Relaxed structures: Fm-3m NaCl(110) on P63/m LaBr3(10-11)

6 cells of NaCl(110) on 2 of LaBr3(10-11), with [1-10] along [1-210]; the film is strained by +1.6% and −0.9% in the plane and −0.4% along its normal. The learned potential PET-MAD placed the film on the substrate, for up to three pairs of terminations. DFT then relaxed up to 6 Å on each side of the interface, with the rest of the substrate held and the rest of the film rigid, and the same atoms of each slab alone.

The interface (60 Br, 60 Cl, 20 La and 60 Na atoms), relaxed in r2SCAN+rVV10:
200
Lattice="7.973 0 0 0 16.5002 0 0 0 51.2" pbc="T T F"
Br 2.148 4.457 6.613
Br 6.135 12.707 6.613
Br 0.496 0.732 6.727
Br 4.482 8.982 6.727
Br 6.814 5.677 7.293
Br 2.827 13.927 7.293
La 4.009 6.221 8.132
La 0.023 14.471 8.132
La 0.025 3.104 8.58
La 4.012 11.354 8.58
Br 4.858 3.247 8.831
Br 0.872 11.497 8.831
Br 6.678 0.307 9.628
Br 2.692 8.557 9.628
Br 1.845 5.114 10.079
Br 5.831 13.364 10.079
Br 2.068 1.53 10.307
Br 6.054 9.78 10.307
Br 5.299 6.289 10.851
Br 1.312 14.539 10.851
Br 7.13 3.329 11.574
Br 3.144 11.579 11.574
La 3.988 3.618 11.779
La 0.001 11.868 11.779
La 0 0.472 12.399
La 3.987 8.722 12.399
Br 4.833 0.77 12.594
Br 0.847 9.02 12.594
Br 2.725 6.058 13.355
Br 6.712 14.308 13.355
Br 1.878 2.598 13.79
Br 5.865 10.848 13.79
Br 6.095 7.286 14.158
Br 2.108 15.536 14.158
Br 5.248 3.826 14.593
Br 1.261 12.076 14.593
Br 7.126 0.864 15.353
Br 3.139 9.114 15.353
La 3.987 1.163 15.548
La 0 9.413 15.548
La 3.987 6.251 16.178
La 0 14.501 16.178
Br 0.847 6.549 16.373
Br 4.833 14.799 16.373
Br 2.725 3.587 17.134
Br 6.712 11.837 17.134
Br 1.878 0.127 17.569
Br 5.865 8.377 17.569
Br 6.095 4.815 17.937
Br 2.108 13.065 17.937
Br 5.248 1.355 18.372
Br 1.261 9.605 18.372
Br 3.139 6.643 19.132
Br 7.126 14.893 19.132
La 0 6.941 19.327
La 3.987 15.192 19.327
La 7.937 12.036 19.913
La 4.033 3.779 20.012
Br 4.795 12.298 20.045
Br 0.919 4.112 20.265
Br 6.64 9.365 20.809
Br 2.753 1.093 20.936
Br 1.825 14.136 21.343
Br 5.948 5.861 21.366
Br 1.991 10.527 21.579
Br 6.171 2.3 21.738
Br 5.265 15.334 22.16
Br 1.311 7.175 22.297
La 3.851 12.484 22.932
Br 3.254 4.151 23.01
Br 6.948 12.435 22.967
La 0.14 4.463 23.297
La 7.741 9.557 23.649
La 4.058 1.159 23.741
Br 4.733 9.74 23.832
Br 1.169 1.606 24.162
Br 6.694 6.895 24.676
Br 3.035 14.728 24.749
Br 1.795 11.529 24.911
Br 6.011 3.095 25.09
Cl 1.112 4.866 26.074
Cl 7.461 9.87 26.429
Na 0.665 13.757 26.612
Cl 4.273 0.538 26.711
Na 4.751 8.435 26.694
Na 0.265 2.43 26.915
Na 0.299 7.4 27.053
Na 4.36 13.758 27.099
Cl 0.237 16.299 27.082
Na 4.217 3.166 27.226
Cl 4.396 5.761 27.225
Cl 4.33 11.092 27.197
Cl 6.409 13.662 28.818
Na 2.275 16.482 28.814
Cl 2.226 8.173 28.853
Na 2.374 10.892 28.929
Na 6.315 10.855 28.91
Cl 2.315 13.693 28.866
Na 6.291 16.476 28.869
Cl 2.245 2.727 28.983
Cl 6.324 2.742 28.989
Na 2.42 5.458 28.963
Na 6.181 5.419 29.128
Cl 6.353 8.085 29.069
Cl 0.345 10.957 30.835
Cl 4.3 16.397 30.812
Na 4.293 2.639 30.917
Na 0.316 2.674 30.926
Cl 0.349 5.434 30.853
Na 0.351 8.2 30.916
Na 4.277 8.162 30.853
Cl 4.318 10.908 30.939
Na 4.343 13.643 30.852
Na 0.334 13.716 30.852
Cl 0.321 16.442 30.914
Cl 4.272 5.398 31.009
Cl 2.316 2.672 32.861
Cl 6.303 2.672 32.861
Na 2.316 5.423 32.861
Na 6.303 5.423 32.861
Cl 2.316 8.172 32.861
Cl 6.303 8.172 32.861
Na 2.316 10.922 32.861
Na 6.303 10.922 32.861
Cl 2.316 13.672 32.861
Cl 6.303 13.672 32.861
Na 2.316 16.423 32.861
Na 6.303 16.423 32.861
Na 0.323 2.672 34.815
Na 4.31 2.672 34.815
Cl 0.323 5.423 34.815
Cl 4.31 5.423 34.815
Na 0.323 8.172 34.815
Na 4.31 8.172 34.815
Cl 0.323 10.922 34.815
Cl 4.31 10.922 34.815
Na 0.323 13.672 34.815
Na 4.31 13.672 34.815
Cl 0.323 16.423 34.815
Cl 4.31 16.423 34.815
Cl 2.316 2.672 36.769
Cl 6.303 2.672 36.769
Na 2.316 5.423 36.769
Na 6.303 5.423 36.769
Cl 2.316 8.172 36.769
Cl 6.303 8.172 36.769
Na 2.316 10.922 36.769
Na 6.303 10.922 36.769
Cl 2.316 13.672 36.769
Cl 6.303 13.672 36.769
Na 2.316 16.423 36.769
Na 6.303 16.423 36.769
Na 0.323 2.672 38.723
Na 4.31 2.672 38.723
Cl 0.323 5.423 38.723
Cl 4.31 5.423 38.723
Na 0.323 8.172 38.723
Na 4.31 8.172 38.723
Cl 0.323 10.922 38.723
Cl 4.31 10.922 38.723
Na 0.323 13.672 38.723
Na 4.31 13.672 38.723
Cl 0.323 16.423 38.723
Cl 4.31 16.423 38.723
Na 2.312 5.423 40.644
Na 6.299 5.423 40.644
Na 2.312 10.923 40.644
Na 6.299 10.923 40.644
Na 2.312 16.423 40.644
Na 6.299 16.423 40.644
Cl 2.318 2.673 40.693
Cl 6.304 2.673 40.693
Cl 2.318 8.173 40.693
Cl 6.304 8.173 40.693
Cl 2.318 13.673 40.693
Cl 6.304 13.673 40.693
Cl 0.322 5.424 42.607
Cl 4.308 5.424 42.607
Cl 0.322 10.924 42.607
Cl 4.308 10.924 42.607
Cl 0.322 16.424 42.607
Cl 4.308 16.424 42.607
Na 0.33 2.675 42.705
Na 4.316 2.675 42.705
Na 0.33 8.175 42.705
Na 4.316 8.175 42.705
Na 0.33 13.675 42.705
Na 4.316 13.675 42.705
Na 2.312 5.426 44.402
Na 6.298 5.426 44.402
Na 2.312 10.925 44.402
Na 6.298 10.925 44.402
Na 2.312 16.426 44.402
Na 6.298 16.426 44.402
Cl 2.321 2.673 44.609
Cl 6.308 2.673 44.609
Cl 2.321 8.173 44.609
Cl 6.308 8.173 44.609
Cl 2.321 13.673 44.609
Cl 6.308 13.673 44.609

The strained slab of Fm-3m NaCl(110) alone (60 Cl and 60 Na atoms), relaxed in r2SCAN+rVV10:
120
Lattice="7.973 0 0 0 16.5002 0 0 0 30.72" pbc="T T F"
Cl 0.332 5.423 6.542
Cl 4.317 5.424 6.542
Cl 0.331 10.919 6.538
Cl 4.317 10.924 6.539
Cl 0.329 16.421 6.539
Cl 4.316 16.421 6.54
Na 0.327 2.674 6.747
Na 0.329 8.174 6.746
Na 4.312 8.178 6.743
Na 0.319 13.671 6.744
Na 4.307 13.678 6.737
Na 4.319 2.677 6.75
Na 2.325 5.425 8.441
Na 6.313 5.425 8.439
Na 2.328 10.925 8.438
Na 6.311 10.924 8.438
Na 2.324 16.425 8.436
Na 6.311 16.422 8.438
Cl 2.321 2.673 8.547
Cl 6.306 2.67 8.545
Cl 2.324 8.174 8.547
Cl 6.308 8.173 8.544
Cl 2.316 13.671 8.545
Cl 6.301 13.672 8.545
Na 0.327 2.672 10.512
Na 4.313 2.674 10.517
Cl 0.333 5.421 10.466
Cl 4.318 5.422 10.466
Na 0.326 8.173 10.51
Na 4.316 8.177 10.52
Cl 0.33 10.921 10.467
Cl 4.318 10.923 10.465
Na 0.325 13.671 10.514
Na 4.309 13.674 10.508
Cl 0.329 16.422 10.465
Cl 4.316 16.423 10.466
Cl 2.324 2.673 12.433
Cl 6.31 2.673 12.433
Na 2.324 5.423 12.433
Na 6.31 5.423 12.433
Cl 2.324 8.173 12.433
Cl 6.31 8.173 12.433
Na 2.324 10.923 12.433
Na 6.31 10.923 12.433
Cl 2.324 13.673 12.433
Cl 6.31 13.673 12.433
Na 2.324 16.423 12.433
Na 6.31 16.423 12.433
Na 0.331 2.673 14.387
Na 4.317 2.673 14.387
Cl 0.331 5.423 14.387
Cl 4.317 5.423 14.387
Na 0.331 8.173 14.387
Na 4.317 8.173 14.387
Cl 0.331 10.923 14.387
Cl 4.317 10.923 14.387
Na 0.331 13.673 14.387
Na 4.317 13.673 14.387
Cl 0.331 16.423 14.387
Cl 4.317 16.423 14.387
Cl 2.324 2.673 16.341
Cl 6.31 2.673 16.341
Na 2.324 5.423 16.341
Na 6.31 5.423 16.341
Cl 2.324 8.173 16.341
Cl 6.31 8.173 16.341
Na 2.324 10.923 16.341
Na 6.31 10.923 16.341
Cl 2.324 13.673 16.341
Cl 6.31 13.673 16.341
Na 2.324 16.423 16.341
Na 6.31 16.423 16.341
Na 0.331 2.673 18.295
Na 4.317 2.673 18.295
Cl 0.331 5.423 18.295
Cl 4.317 5.423 18.295
Na 0.331 8.173 18.295
Na 4.317 8.173 18.295
Cl 0.331 10.923 18.295
Cl 4.317 10.923 18.295
Na 0.331 13.673 18.295
Na 4.317 13.673 18.295
Cl 0.331 16.423 18.295
Cl 4.317 16.423 18.295
Na 2.32 5.424 20.216
Na 6.306 5.424 20.216
Na 2.32 10.924 20.216
Na 6.306 10.924 20.216
Na 2.32 16.424 20.216
Na 6.306 16.424 20.216
Cl 2.325 2.673 20.266
Cl 6.312 2.673 20.266
Cl 2.325 8.173 20.266
Cl 6.312 8.173 20.266
Cl 2.325 13.673 20.266
Cl 6.312 13.673 20.266
Cl 0.329 5.424 22.179
Cl 4.316 5.424 22.179
Cl 0.329 10.924 22.179
Cl 4.316 10.924 22.179
Cl 0.329 16.424 22.179
Cl 4.316 16.424 22.179
Na 0.337 2.675 22.277
Na 4.324 2.675 22.277
Na 0.337 8.175 22.277
Na 4.324 8.175 22.277
Na 0.337 13.675 22.277
Na 4.324 13.675 22.277
Na 2.319 5.426 23.974
Na 6.306 5.426 23.974
Na 2.319 10.926 23.974
Na 6.306 10.926 23.974
Na 2.319 16.426 23.974
Na 6.306 16.426 23.974
Cl 2.329 2.674 24.182
Cl 6.315 2.674 24.182
Cl 2.329 8.174 24.182
Cl 6.315 8.174 24.182
Cl 2.329 13.674 24.182
Cl 6.315 13.674 24.182
